Relaxed surfaces of Cs4CuAu3Ge4S16 (Cmmm)

Miller indices refer to the conventional cell with roughly a = 12.5 Å, b = 12.8 Å, c = 12.0 Å. A slab's termination, or an adsorbate's site, needn't be the most stable one. Unless it was free, the lattice is the bulk crystal's, which may come from another functional.

A (001) slab (3 Au, 4 Cs, 1 Cu, 4 Ge and 16 S atoms), relaxed in r2SCAN with the first 6 atoms held:
28
Lattice="8.9449 0 0 -0.17 8.9432 0 0 0 28.3201" pbc="T T F"
S 7.731 1.191 12.854
S 1.044 7.752 12.854
Cs 4.472 0 14.234
Cs -0.085 4.472 14.234
S 3.197 3.258 15.54
S 5.578 5.685 15.54
Cs -0.085 4.472 8.542
S 7.728 1.195 9.571
S 1.046 7.749 9.571
Au 0 0 11.211
S 4.431 2.108 11.197
Ge 6.634 2.199 11.214
Ge 2.141 6.745 11.214
S 4.344 6.835 11.197
S 6.742 4.426 11.26
S 2.033 4.517 11.26
Au 4.387 4.472 11.252
Cu 0 0 17.14
S 2.224 0.014 17.125
S 6.551 8.929 17.125
Ge 2.12 2.228 17.181
S 8.872 2.228 17.21
Au 4.387 4.472 17.183
S -0.097 6.715 17.21
Ge 6.655 6.715 17.181
S 3.198 3.252 18.823
S 5.577 5.691 18.823
Cs 4.472 0 19.752

A (101) slab (9 Au, 12 Cs, 3 Cu, 12 Ge and 48 S atoms), relaxed in r2SCAN:
84
Lattice="12.7696 0 0 0 17.3074 0 0 0 29.2676" pbc="T T F"
S 0 4.49 8.348
Ge 0 2.496 8.803
S 4.702 7.599 9.206
S 8.068 7.599 9.206
S 1.609 1.152 9.313
S 11.161 1.152 9.313
S 1.693 9.887 9.355
S 11.077 9.887 9.355
S 6.385 2.44 9.69
Cs 3.346 4.344 10.22
Cs 9.423 4.344 10.22
Cu 0 17.249 10.295
Ge 3.192 8.659 10.415
Ge 9.578 8.659 10.415
Au 0 8.666 10.455
Au 6.385 8.668 10.461
Cs 3.295 12.905 10.514
Cs 9.475 12.905 10.514
S 6.385 15.463 10.483
Au 6.385 0.525 10.733
S 1.604 16.072 11.304
S 11.166 16.072 11.304
S 1.712 7.413 11.505
S 11.058 7.413 11.505
S 4.667 9.767 11.666
S 8.103 9.767 11.666
S 0 12.793 12.268
Ge 0 15.005 12.375
Ge 6.385 15.163 12.673
S 6.385 0.045 13.024
S 1.701 3.038 13.397
S 11.069 3.038 13.397
S 4.681 5.323 13.522
S 8.088 5.323 13.522
S 4.79 13.958 13.611
S 7.98 13.958 13.611
Au 0 4.119 14.634
Ge 3.189 4.119 14.634
Au 6.385 4.119 14.634
Ge 9.581 4.119 14.634
Au 0 12.772 14.634
Cu 6.385 12.772 14.634
S 0 15.132 14.584
Cs 3.09 17.137 14.582
Cs 9.679 17.137 14.582
Cs 3.09 8.407 14.686
Cs 9.679 8.407 14.686
S 0 10.413 14.683
S 4.681 2.914 15.746
S 8.088 2.914 15.746
S 4.79 11.587 15.657
S 7.98 11.587 15.657
S 1.701 5.199 15.871
S 11.069 5.199 15.871
S 6.385 8.192 16.244
Ge 6.385 10.382 16.595
Ge 0 10.54 16.893
S 0 12.752 17
S 4.667 15.778 17.601
S 8.103 15.778 17.601
S 1.712 0.824 17.763
S 11.058 0.824 17.763
S 1.604 9.472 17.964
S 11.166 9.472 17.964
Au 6.385 7.713 18.535
S 6.385 10.082 18.784
Cs 3.295 12.64 18.754
Cs 9.475 12.64 18.754
Au 0 16.879 18.812
Au 6.385 16.877 18.807
Ge 3.192 16.886 18.853
Ge 9.578 16.886 18.853
Cs 3.346 3.894 19.048
Cs 9.423 3.894 19.048
Cu 0 8.296 18.973
S 6.385 5.797 19.577
S 1.693 15.658 19.912
S 11.077 15.658 19.912
S 1.609 7.085 19.955
S 11.161 7.085 19.955
S 4.702 0.638 20.061
S 8.068 0.638 20.061
Ge 0 5.741 20.465
S 0 3.747 20.919

A (001) slab (3 Au, 4 Cs, 1 Cu, 4 Ge and 16 S atoms), relaxed in r2SCAN with the first 14 atoms held:
28
Lattice="8.9449 0 0 -0.17 8.9432 0 0 0 26.94" pbc="T T F"
S 7.731 1.191 11.474
S 1.044 7.752 11.474
Cs 4.472 0 12.854
Cs -0.085 4.472 12.854
S 3.197 3.258 14.16
S 5.578 5.685 14.16
Cu 0 0 15.802
S 6.713 0.007 15.802
Ge 2.154 2.196 15.802
S 8.895 2.231 15.802
Au 4.387 4.472 15.802
S -0.12 6.712 15.802
Ge 6.621 6.748 15.802
S 2.062 8.936 15.802
S 7.738 1.185 8.211
S 1.037 7.759 8.211
Au 0 0 9.838
Ge 6.665 2.237 9.82
Ge 2.11 6.706 9.82
S 4.455 2.113 9.904
S 6.747 4.449 9.904
S 2.028 4.494 9.904
Au 4.387 4.472 9.941
S 4.32 6.831 9.904
S 3.198 3.259 17.481
S 5.577 5.684 17.481
Cs 4.472 0 18.251
Cs -0.085 4.472 18.251

A (011) slab (9 Au, 12 Cs, 3 Cu, 12 Ge and 48 S atoms), relaxed in r2SCAN with the first 28 atoms held:
84
Lattice="12.5292 0 0 0 17.4822 0 0 0 28.6625" pbc="T T F"
S 6.265 8.862 12.551
Ge 0 11.076 12.729
Ge 6.265 11.07 12.735
S 0 13.284 12.913
S 1.639 9.985 13.749
S 10.89 9.985 13.749
S 4.565 16.36 13.712
S 7.964 16.36 13.712
S 1.558 1.167 13.821
S 10.971 1.167 13.821
Cu 0 0 14.912
Ge 3.076 0 14.912
Au 6.265 0 14.912
Ge 9.453 0 14.912
Cs 3.132 4.345 14.885
Cs 9.397 4.345 14.885
S 6.265 6.377 14.874
Au 0 8.741 14.912
Au 6.265 8.741 14.912
S 6.265 11.105 14.95
Cs 3.132 13.137 14.939
Cs 9.397 13.137 14.939
S 1.558 16.315 16.003
S 10.971 16.315 16.003
S 4.565 1.122 16.112
S 7.964 1.122 16.112
S 1.639 7.497 16.075
S 10.89 7.497 16.075
Ge 0 15.703 8.132
S 0 13.489 8.172
S 6.265 0.522 8.503
Ge 6.265 16.002 8.922
S 1.687 3.543 9.45
S 10.843 3.543 9.45
S 4.619 14.681 9.419
S 7.91 14.681 9.419
S 4.722 5.81 9.576
S 7.807 5.81 9.576
S 0 15.741 10.399
S 0 11.005 10.519
Au 0 13.384 10.519
Au 6.265 13.382 10.535
Cs 3.097 0.384 10.606
Cs 9.432 0.384 10.606
Ge 3.193 4.642 10.633
Ge 9.336 4.642 10.633
Cs 3.102 8.893 10.634
Cs 9.427 8.893 10.634
Au 0 4.646 10.67
Cu 6.265 4.645 10.68
S 4.695 3.459 11.739
S 7.834 3.459 11.739
S 4.626 12.129 11.679
S 7.904 12.129 11.679
S 1.711 5.78 11.848
S 10.818 5.78 11.848
S 0 4.136 16.662
Ge 0 6.328 17.017
Ge 6.265 6.391 17.099
S 6.265 8.614 17.27
S 1.71 11.792 18.003
S 10.819 11.792 18.003
S 4.608 5.34 18.127
S 7.922 5.34 18.127
S 4.691 14.149 18.104
S 7.838 14.149 18.104
Au 0 3.648 18.946
Cs 3.139 8.612 19.132
Cs 9.39 8.612 19.132
Cu 6.265 12.94 19.139
S 0 6.02 19.203
Au 0 12.945 19.166
Ge 3.192 12.95 19.198
Ge 9.337 12.95 19.198
Cs 3.009 17.359 19.238
Cs 9.52 17.359 19.238
Au 6.265 4.068 19.253
S 0 1.71 19.954
S 4.722 11.762 20.233
S 7.807 11.762 20.233
S 1.69 14.065 20.369
S 10.839 14.065 20.369
S 5.235 2.524 20.688
S 7.294 2.524 20.688

A (112) slab (9 Au, 12 Cs, 3 Cu, 12 Ge and 48 S atoms), relaxed in r2SCAN with the first 35 atoms held:
84
Lattice="8.9449 0 0 0.34 21.5056 0 0 0 31.3439" pbc="T T F"
S 3.537 19.708 12.604
S 4.489 5.069 13.223
Ge 2.276 5.172 13.154
Ge 6.961 15.893 13.175
S 9.165 15.923 13.155
S 7.731 1.412 13.69
S 5.918 17.689 13.951
Au 8.945 3.315 14.394
Cs 9.03 8.712 14.425
S 2.402 14.073 14.39
S 6.883 14.061 14.398
Cu 9.115 14.067 14.394
Cs 9.2 19.423 14.363
S 3.367 10.446 14.837
S 1.214 5.217 15.098
Ge 6.669 1.458 15.634
S 4.455 1.561 15.565
Ge 2.324 12.241 15.613
S 9.065 12.212 15.633
S 5.748 8.427 16.184
S 7.731 3.235 16.421
Cs 4.642 15.704 16.846
Cs 4.472 4.993 16.908
Au 4.557 10.348 16.877
S 2.364 21.082 16.89
Au 4.727 21.101 16.877
S 7.091 21.12 16.864
S 1.384 17.461 17.332
S 3.367 12.269 17.569
Ge 6.791 8.455 18.14
S 8.995 8.485 18.121
Ge 2.446 19.239 18.12
S 4.659 19.136 18.189
S 7.901 15.479 18.655
S 5.748 10.251 18.916
S 0.094 1.999 8.404
Ge 6.948 2.12 8.904
S 5.728 3.764 9.063
S 8.214 9.348 9.123
S 2.563 21.491 9.409
Cu 0.009 0.038 9.504
Cs 8.951 5.578 9.462
S 6.702 0.084 9.556
S 1.678 12.863 9.645
Cs 0.307 16.051 9.569
S 3.527 17.856 9.883
Au 0.217 11.29 10.072
S 4.647 8.962 10.537
S 9.24 19.634 10.645
Ge 2.51 19.664 10.63
Ge 6.835 9.035 10.819
S 5.915 15.856 11.221
S 7.68 10.835 11.826
Cs 4.406 12.423 11.834
Cs 4.372 1.659 11.92
S 2.211 7.016 11.918
Au 4.575 7.041 11.907
S 6.935 7.113 11.939
Au 4.716 17.775 11.918
S 1.178 3.424 12.345
S 2.241 6.56 19.287
Cs 8.946 11.967 19.273
S 2.979 2.838 19.419
S 6.723 6.619 19.365
Cu 8.958 6.618 19.354
Au 9.108 17.39 19.356
Cs 8.631 1.285 19.478
S 1.387 19.291 20.065
Ge 2.149 4.655 20.41
Ge 6.864 15.532 20.623
S 4.638 15.644 20.57
S 8.917 4.811 20.658
Au 4.442 2.376 21.187
S 7.909 17.317 21.384
S 5.884 0.794 21.639
Cs 4.386 8.051 21.711
S 2.189 13.544 21.737
Au 4.573 13.625 21.779
S 6.92 13.692 21.846
Cs 4.728 19.16 21.762
S 3.515 4.334 22.118
S 1.184 9.88 22.235
Ge 2.425 11.504 22.413
S 4.519 11.558 22.959
